Relaxed structures: Fm-3m NiSi2(111) on P63/mmc Co(0001)

3 cells of NiSi2(111) on 7 of Co(0001), with [1-21] along [5-4-10]; the film is strained by −0.9% and −0.9% in the plane and +0.8% along its normal. The learned potential PET-MAD placed the film on the substrate, for up to three pairs of terminations. DFT then relaxed up to 6 Å on each side of the interface, with the rest of the substrate held and the rest of the film rigid, and the same atoms of each slab alone.

The interface (42 Co, 12 Ni and 24 Si atoms), relaxed in r2SCAN+rVV10:
78
Lattice="-1.2331 6.4075 0 -4.9325 -4.2717 0 0 0 35.84" pbc="T T F"
Co -4.933 -2.848 6.606
Co -3.699 -0.712 6.606
Co -1.233 -0.712 6.606
Co -4.933 1.424 6.606
Co -2.466 1.424 6.606
Co -3.699 3.56 6.606
Co -1.233 3.56 6.606
Co -4.933 -1.424 8.607
Co -2.466 -1.424 8.607
Co -3.699 0.712 8.607
Co -1.233 0.712 8.607
Co -4.933 2.848 8.607
Co -2.466 2.848 8.607
Co -1.233 4.984 8.607
Co -4.933 -2.848 10.608
Co -3.699 -0.712 10.608
Co -1.233 -0.712 10.608
Co -4.933 1.424 10.608
Co -2.466 1.424 10.608
Co -3.699 3.56 10.608
Co -1.233 3.56 10.608
Co -4.931 -1.424 12.563
Co -2.456 -1.433 12.571
Co -3.7 0.717 12.569
Co -1.244 0.709 12.572
Co -4.925 2.848 12.568
Co -2.47 2.844 12.568
Co -1.228 4.996 12.571
Co -4.922 -2.882 14.569
Co -3.675 -0.685 14.568
Co -1.268 3.567 14.567
Co -1.234 -0.712 14.667
Co -4.916 1.404 14.659
Co -2.458 1.45 14.661
Co -3.725 3.555 14.661
Co -4.931 -1.422 16.355
Co -2.511 -1.393 16.599
Co -3.677 0.683 16.616
Co -1.186 0.737 16.598
Co -4.969 2.845 16.619
Co -2.45 2.885 16.62
Co -1.234 4.933 16.596
Si -3.697 2.131 18.446
Si -4.933 -1.431 18.494
Si -1.232 -0.718 18.481
Ni -4.531 -3.566 19.259
Ni -3.282 -0.015 19.257
Ni -2.05 3.563 19.261
Si -2.881 -2.147 19.984
Si -5.335 0.706 19.983
Si -1.646 1.424 19.983
Si -4.525 -3.565 21.532
Si -3.284 -0.009 21.531
Si -2.052 3.56 21.533
Ni -2.881 -2.141 22.343
Ni -5.342 0.708 22.342
Ni -1.647 1.422 22.341
Si -4.936 -1.427 23.12
Si -1.236 -0.715 23.119
Si -3.703 2.133 23.121
Si -2.88 -2.138 24.672
Si -5.346 0.71 24.672
Si -1.646 1.421 24.672
Ni -4.935 -1.425 25.439
Ni -1.236 -0.713 25.439
Ni -3.702 2.135 25.439
Si -4.523 -3.562 26.251
Si -3.29 -0.002 26.251
Si -2.057 3.558 26.251
Si -4.938 -1.424 27.805
Si -1.239 -0.712 27.805
Si -3.705 2.136 27.805
Ni -4.527 -3.56 28.542
Ni -3.294 0 28.542
Ni -2.061 3.56 28.542
Si -2.883 -2.137 29.314
Si -5.349 0.711 29.314
Si -1.65 1.423 29.314

The strained slab of Fm-3m NiSi2(111) alone (12 Ni and 24 Si atoms), relaxed in r2SCAN+rVV10:
36
Lattice="-1.2331 6.4075 0 -4.9325 -4.2717 0 0 0 24" pbc="T T F"
Si -4.929 -1.427 6.615
Si -1.23 -0.715 6.615
Si -3.696 2.133 6.615
Ni -4.519 -3.562 7.354
Ni -3.286 -0.003 7.354
Ni -2.053 3.557 7.354
Si -2.876 -2.139 8.071
Si -5.342 0.709 8.071
Si -1.642 1.421 8.071
Si -4.519 -3.563 9.633
Si -3.286 -0.003 9.633
Si -2.053 3.556 9.633
Ni -2.878 -2.138 10.435
Ni -5.344 0.71 10.435
Ni -1.645 1.421 10.435
Si -4.934 -1.426 11.223
Si -1.235 -0.714 11.223
Si -3.701 2.134 11.223
Si -2.874 -2.14 12.771
Si -5.34 0.707 12.771
Si -1.641 1.419 12.771
Ni -4.929 -1.427 13.538
Ni -1.23 -0.715 13.538
Ni -3.696 2.132 13.538
Si -4.518 -3.564 14.35
Si -3.284 -0.004 14.35
Si -2.051 3.556 14.35
Si -4.932 -1.427 15.905
Si -1.233 -0.715 15.905
Si -3.699 2.133 15.905
Ni -4.521 -3.562 16.641
Ni -3.288 -0.002 16.641
Ni -2.055 3.557 16.641
Si -2.877 -2.139 17.414
Si -5.343 0.708 17.414
Si -1.644 1.42 17.414
